Relaxed point defects in MgAg2Zn (Fm-3m)

Each is one defect in a periodic cell, named by the atoms that it adds and removes. Nearby atoms may have rearranged, and its site needn't be the most stable one. Unless it was free, the lattice is the bulk crystal's, which may come from another functional.

One Ag vacancy (Ag31Mg16Zn16), relaxed in r2SCAN+rVV10:
63
Lattice="-6.388 6.388 -6.388 6.388 6.388 -6.388 6.388 -6.388 -6.388" pbc="T T T"
Ag 4.887 4.887 -17.658
Mg 6.333 3.222 -15.915
Mg 3.222 6.333 -15.915
Zn 6.317 6.317 -15.899
Ag 4.695 1.688 -14.277
Ag 1.688 4.695 -14.277
Ag 4.629 4.629 -14.211
Zn 6.475 3.222 -12.804
Mg 6.333 6.333 -12.804
Zn 3.222 6.475 -12.804
Mg 0.364 0.364 -12.412
Mg 2.83 2.83 -12.412
Ag 4.695 4.695 -11.27
Ag 4.94 1.597 -11.179
Ag 7.985 1.597 -11.179
Ag 11.03 1.597 -11.179
Ag 1.597 4.94 -11.179
Ag 1.597 7.985 -11.179
Ag 1.597 11.03 -11.179
Ag 4.695 -1.501 -11.088
Ag -1.501 4.695 -11.088
Mg 2.83 0.364 -9.946
Mg 0.364 2.83 -9.946
Zn 6.36 6.36 -9.669
Mg 6.333 -3.139 -9.555
Zn 6.475 -0.028 -9.555
Zn 9.495 3.222 -9.555
Mg -3.139 6.333 -9.555
Zn -0.028 6.475 -9.555
Zn 3.222 9.495 -9.555
Mg 6.36 3.249 -9.527
Zn 3.265 3.265 -9.511
Mg 3.249 6.36 -9.527
Ag 1.688 -1.501 -8.081
Ag 4.629 -1.435 -8.147
Ag 4.695 1.506 -8.081
Ag -1.501 1.688 -8.081
Ag -1.435 4.629 -8.147
Ag 1.506 4.695 -8.081
Ag 7.985 1.597 -7.985
Ag 1.597 7.985 -7.985
Ag 4.887 -4.882 -7.889
Ag -4.882 4.887 -7.889
Ag 1.597 1.597 -7.836
Ag 4.953 4.953 -7.823
Zn 6.317 -3.123 -6.459
Zn -3.123 6.317 -6.459
Mg 3.222 -3.139 -6.443
Mg 6.333 -0.028 -6.443
Zn 6.36 3.107 -6.416
Mg -3.139 3.222 -6.443
Mg 3.249 3.249 -6.416
Mg -0.028 6.333 -6.443
Zn 3.107 6.36 -6.416
Zn 3.222 -0.028 -6.301
Zn -0.028 3.222 -6.301
Ag 1.597 -1.597 -4.791
Ag -1.597 1.597 -4.791
Ag 1.597 1.597 -4.791
Ag 4.791 1.597 -4.791
Ag 1.597 4.791 -4.791
Zn 3.222 3.222 -3.281
Ag 1.597 1.597 -1.746
